Relaxed crystal structures

TiSnF6 (P-43m), relaxed in r2SCAN:
{"group": "P-43m", "cell": {"a": 8.634}, "sites": [["Ti", "4e", 0.2319, 0.2319, 0.2319], ["Sn", "4e", 0.7587, 0.7587, 0.7587], ["F", "12i", 0.2236, 0.2236, 0.0058], ["F", "12i", 0.2208, 0.2208, 0.4408]]}

PbTi7Sn8F48 (Fm-3m), relaxed in r2SCAN:
{"group": "Fm-3m", "cell": {"a": 17.105}, "sites": [["Pb", "4a", 0, 0, 0], ["Ti", "4b", 0.5, 0.5, 0.5], ["Ti", "24d", 0, 0.25, 0.25], ["Sn", "24e", 0.2531, 0, 0], ["Sn", "8c", 0.25, 0.25, 0.25], ["F", "24e", 0.1248, 0, 0], ["F", "24e", 0.3909, 0, 0], ["F", "48g", 0.1098, 0.25, 0.25], ["F", "96j", 0, 0.1401, 0.2501]]}

InTi8Sn7F48 (P4/mmm), relaxed in r2SCAN:
{"group": "P4/mmm", "cell": {"a": 12.03, "c": 17.044}, "sites": [["In", "1a", 0, 0, 0], ["In", "1d", 0.5, 0.5, 0.5], ["Sn", "1c", 0.5, 0.5, 0], ["Sn", "1b", 0, 0, 0.5], ["Sn", "2f", 0, 0.5, 0], ["Sn", "2e", 0, 0.5, 0.5], ["Sn", "8r", 0.2498, 0.2498, 0.2508], ["Ti", "4j", 0.2407, 0.2407, 0], ["Ti", "4k", 0.245, 0.245, 0.5], ["Ti", "2g", 0, 0, 0.2392], ["Ti", "2h", 0.5, 0.5, 0.2431], ["Ti", "4i", 0, 0.5, 0.2491], ["F", "4j", 0.1239, 0.1239, 0], ["F", "4j", 0.3495, 0.3495, 0], ["F", "8p", 0.1284, 0.3478, 0], ["F", "8r", 0.237, 0.237, 0.1091], ["F", "4k", 0.3509, 0.3509, 0.5], ["F", "4k", 0.1337, 0.1337, 0.5], ["F", "8q", 0.1321, 0.3533, 0.5], ["F", "8r", 0.241, 0.241, 0.3891], ["F", "2g", 0, 0, 0.122], ["F", "2g", 0, 0, 0.3462], ["F", "8r", 0.1096, 0.1096, 0.2345], ["F", "2h", 0.5, 0.5, 0.3483], ["F", "2h", 0.5, 0.5, 0.1303], ["F", "8r", 0.3894, 0.3894, 0.238], ["F", "4i", 0, 0.5, 0.1385], ["F", "4i", 0, 0.5, 0.3585], ["F", "16u", 0.1101, 0.3898, 0.2482]]}

AlTi8Sn7F48 (P4/mmm), relaxed in r2SCAN:
{"group": "P4/mmm", "cell": {"a": 11.954, "c": 16.993}, "sites": [["Al", "1a", 0, 0, 0], ["Al", "1d", 0.5, 0.5, 0.5], ["Sn", "1c", 0.5, 0.5, 0], ["Sn", "1b", 0, 0, 0.5], ["Sn", "2f", 0, 0.5, 0], ["Sn", "2e", 0, 0.5, 0.5], ["Sn", "8r", 0.2485, 0.2485, 0.2489], ["Ti", "4j", 0.2307, 0.2307, 0], ["Ti", "4k", 0.2481, 0.2481, 0.5], ["Ti", "2g", 0, 0, 0.2273], ["Ti", "2h", 0.5, 0.5, 0.2439], ["Ti", "4i", 0, 0.5, 0.2483], ["F", "4j", 0.1105, 0.1105, 0], ["F", "4j", 0.3403, 0.3403, 0], ["F", "8p", 0.1188, 0.3388, 0], ["F", "8r", 0.2296, 0.2296, 0.1095], ["F", "4k", 0.3554, 0.3554, 0.5], ["F", "4k", 0.135, 0.135, 0.5], ["F", "8q", 0.1341, 0.3561, 0.5], ["F", "8r", 0.2433, 0.2433, 0.3893], ["F", "2g", 0, 0, 0.1073], ["F", "2g", 0, 0, 0.3343], ["F", "8r", 0.1101, 0.1101, 0.2234], ["F", "2h", 0.5, 0.5, 0.3495], ["F", "2h", 0.5, 0.5, 0.1292], ["F", "8r", 0.3891, 0.3891, 0.237], ["F", "4i", 0, 0.5, 0.1374], ["F", "4i", 0, 0.5, 0.3577], ["F", "16u", 0.1106, 0.3893, 0.2467]]}

TlTi8Sn7F48 (P4/mmm), relaxed in r2SCAN:
{"group": "P4/mmm", "cell": {"a": 12.057, "c": 17.073}, "sites": [["Tl", "1a", 0, 0, 0], ["Tl", "1d", 0.5, 0.5, 0.5], ["Sn", "1c", 0.5, 0.5, 0], ["Sn", "1b", 0, 0, 0.5], ["Sn", "2f", 0, 0.5, 0], ["Sn", "2e", 0, 0.5, 0.5], ["Sn", "8r", 0.2502, 0.2502, 0.2512], ["Ti", "4j", 0.2442, 0.2442, 0], ["Ti", "4k", 0.2438, 0.2438, 0.5], ["Ti", "2g", 0, 0, 0.2426], ["Ti", "2h", 0.5, 0.5, 0.2425], ["Ti", "4i", 0, 0.5, 0.2493], ["F", "4j", 0.1286, 0.1286, 0], ["F", "4j", 0.3527, 0.3527, 0], ["F", "8p", 0.1319, 0.3511, 0], ["F", "8r", 0.2404, 0.2404, 0.109], ["F", "4k", 0.349, 0.349, 0.5], ["F", "4k", 0.1331, 0.1331, 0.5], ["F", "8q", 0.1313, 0.3522, 0.5], ["F", "8r", 0.2402, 0.2402, 0.3891], ["F", "2g", 0, 0, 0.1258], ["F", "2g", 0, 0, 0.3493], ["F", "8r", 0.1094, 0.1094, 0.2374], ["F", "2h", 0.5, 0.5, 0.3472], ["F", "2h", 0.5, 0.5, 0.1305], ["F", "8r", 0.3895, 0.3895, 0.238], ["F", "4i", 0, 0.5, 0.1388], ["F", "4i", 0, 0.5, 0.3586], ["F", "16u", 0.11, 0.39, 0.2485]]}

InTi8Sn7F48 (Cmmm), relaxed in r2SCAN:
{"group": "Cmmm", "cell": {"a": 12.232, "b": 16.856, "c": 23.329}, "sites": [["In", "2a", 0, 0, 0], ["In", "2c", 0.5, 0, 0.5], ["Sn", "2b", 0.5, 0, 0], ["Sn", "2d", 0, 0, 0.5], ["Sn", "4k", 0, 0, 0.2479], ["Sn", "4l", 0, 0.5, 0.2609], ["Sn", "8m", 0.25, 0.25, 0.1278], ["Sn", "8m", 0.25, 0.25, 0.3745], ["Ti", "8o", 0.2355, 0, 0.1213], ["Ti", "8o", 0.2454, 0, 0.3709], ["Ti", "4i", 0, 0.2429, 0], ["Ti", "4j", 0, 0.2452, 0.5], ["Ti", "8n", 0, 0.2506, 0.2498], ["F", "8o", 0.1237, 0, 0.06], ["F", "8o", 0.3283, 0, 0.1803], ["F", "8o", 0.1146, 0, 0.172], ["F", "8o", 0.3477, 0, 0.066], ["F", "16r", 0.2304, 0.1104, 0.1168], ["F", "8o", 0.3209, 0, 0.4375], ["F", "8o", 0.1773, 0, 0.2987], ["F", "8o", 0.1142, 0, 0.4102], ["F", "8o", 0.3864, 0, 0.3292], ["F", "16r", 0.2517, 0.1111, 0.3673], ["F", "4i", 0, 0.1263, 0], ["F", "4i", 0, 0.3538, 0], ["F", "16r", 0.1079, 0.2412, 0.0563], ["F", "4j", 0, 0.3518, 0.5], ["F", "4j", 0, 0.1323, 0.5], ["F", "16r", 0.109, 0.2413, 0.4432], ["F", "8n", 0, 0.1429, 0.228], ["F", "8n", 0, 0.3582, 0.272], ["F", "16r", 0.1078, 0.2731, 0.1939], ["F", "16r", 0.1094, 0.2298, 0.3029]]}

Ti7Sn8SbF48 (P4/mmm), relaxed in r2SCAN:
{"group": "P4/mmm", "cell": {"a": 12.127, "c": 17.131}, "sites": [["Sb", "1a", 0, 0, 0], ["Sb", "1d", 0.5, 0.5, 0.5], ["Ti", "1c", 0.5, 0.5, 0], ["Ti", "1b", 0, 0, 0.5], ["Ti", "2f", 0, 0.5, 0], ["Ti", "2e", 0, 0.5, 0.5], ["Ti", "8r", 0.2497, 0.2497, 0.25], ["Sn", "4j", 0.2566, 0.2566, 0], ["Sn", "4k", 0.2494, 0.2494, 0.5], ["Sn", "2g", 0, 0, 0.2613], ["Sn", "2h", 0.5, 0.5, 0.2483], ["Sn", "4i", 0, 0.5, 0.2519], ["F", "4j", 0.1108, 0.1108, 0], ["F", "4j", 0.3897, 0.3897, 0], ["F", "8p", 0.1106, 0.3906, 0], ["F", "8r", 0.2411, 0.2411, 0.1394], ["F", "4k", 0.3735, 0.3735, 0.5], ["F", "4k", 0.1068, 0.1068, 0.5], ["F", "8q", 0.1098, 0.3916, 0.5], ["F", "8r", 0.261, 0.261, 0.3581], ["F", "2g", 0, 0, 0.1099], ["F", "2g", 0, 0, 0.3874], ["F", "8r", 0.1401, 0.1401, 0.2614], ["F", "2h", 0.5, 0.5, 0.3732], ["F", "2h", 0.5, 0.5, 0.1064], ["F", "8r", 0.3582, 0.3582, 0.2404], ["F", "4i", 0, 0.5, 0.1089], ["F", "4i", 0, 0.5, 0.3896], ["F", "16u", 0.1389, 0.3581, 0.2486]]}

TiSnF6 (P213), relaxed in r2SCAN:
{"group": "P2_13", "cell": {"a": 8.032}, "sites": [["Ti", "4a", 0.9067, 0.9067, 0.9067], ["Sn", "4a", 0.5447, 0.5447, 0.5447], ["F", "12b", 0.1292, -0.0892, 0.8794], ["F", "12b", 0.6619, 0.8893, -0.1032]]}

CuTi8Sn7F48 (P4/mmm), relaxed in r2SCAN:
{"group": "P4/mmm", "cell": {"a": 11.923, "c": 16.882}, "sites": [["Cu", "1a", 0, 0, 0], ["Cu", "1d", 0.5, 0.5, 0.5], ["Sn", "1c", 0.5, 0.5, 0], ["Sn", "1b", 0, 0, 0.5], ["Sn", "2f", 0, 0.5, 0], ["Sn", "2e", 0, 0.5, 0.5], ["Sn", "8r", 0.2496, 0.2496, 0.2486], ["Ti", "4j", 0.2555, 0.2555, 0], ["Ti", "4k", 0.2598, 0.2598, 0.5], ["Ti", "2g", 0, 0, 0.2258], ["Ti", "2h", 0.5, 0.5, 0.2462], ["Ti", "4i", 0, 0.5, 0.2484], ["F", "4j", 0.1504, 0.1504, 0], ["F", "4j", 0.3825, 0.3825, 0], ["F", "8p", 0.1562, 0.3758, 0], ["F", "8r", 0.2674, 0.2674, 0.1097], ["F", "4k", 0.3698, 0.3698, 0.5], ["F", "4k", 0.1444, 0.1444, 0.5], ["F", "8q", 0.1444, 0.3663, 0.5], ["F", "8r", 0.2578, 0.2578, 0.389], ["F", "2g", 0, 0, 0.1126], ["F", "2g", 0, 0, 0.3363], ["F", "8r", 0.1114, 0.1114, 0.2231], ["F", "2h", 0.5, 0.5, 0.3515], ["F", "2h", 0.5, 0.5, 0.1172], ["F", "8r", 0.3903, 0.3903, 0.234], ["F", "4i", 0, 0.5, 0.1371], ["F", "4i", 0, 0.5, 0.3584], ["F", "16u", 0.1109, 0.3893, 0.2466]]}

CuTi8Sn7F48 (P4/m), relaxed in r2SCAN:
{"group": "P4/m", "cell": {"a": 11.63, "c": 16.778}, "sites": [["Cu", "1a", 0, 0, 0], ["Cu", "1d", 0.5, 0.5, 0.5], ["Sn", "1c", 0.5, 0.5, 0], ["Sn", "1b", 0, 0, 0.5], ["Sn", "2e", 0, 0.5, 0], ["Sn", "2f", 0, 0.5, 0.5], ["Sn", "8l", 0.2385, 0.2485, 0.2492], ["Ti", "4j", 0.2594, 0.2504, 0], ["Ti", "4k", 0.2622, 0.2631, 0.5], ["Ti", "2g", 0, 0, 0.2284], ["Ti", "2h", 0.5, 0.5, 0.248], ["Ti", "4i", 0, 0.5, 0.2493], ["F", "4j", 0.3591, 0.4047, 0], ["F", "4j", 0.1833, 0.1181, 0], ["F", "4j", 0.1293, 0.3432, 0], ["F", "4j", 0.4035, 0.1805, 0], ["F", "8l", 0.2676, 0.268, 0.1101], ["F", "4k", 0.3506, 0.3954, 0.5], ["F", "4k", 0.1681, 0.126, 0.5], ["F", "4k", 0.1225, 0.3431, 0.5], ["F", "4k", 0.3925, 0.1703, 0.5], ["F", "8l", 0.2612, 0.2649, 0.3876], ["F", "2g", 0, 0, 0.114], ["F", "2g", 0, 0, 0.3409], ["F", "8l", 0.0504, 0.1531, 0.2272], ["F", "2h", 0.5, 0.5, 0.3537], ["F", "2h", 0.5, 0.5, 0.1186], ["F", "8l", 0.3952, 0.3788, 0.2378], ["F", "4i", 0, 0.5, 0.1377], ["F", "4i", 0, 0.5, 0.3598], ["F", "8l", 0.0809, 0.6371, 0.2486], ["F", "8l", 0.1409, 0.4189, 0.2484]]}
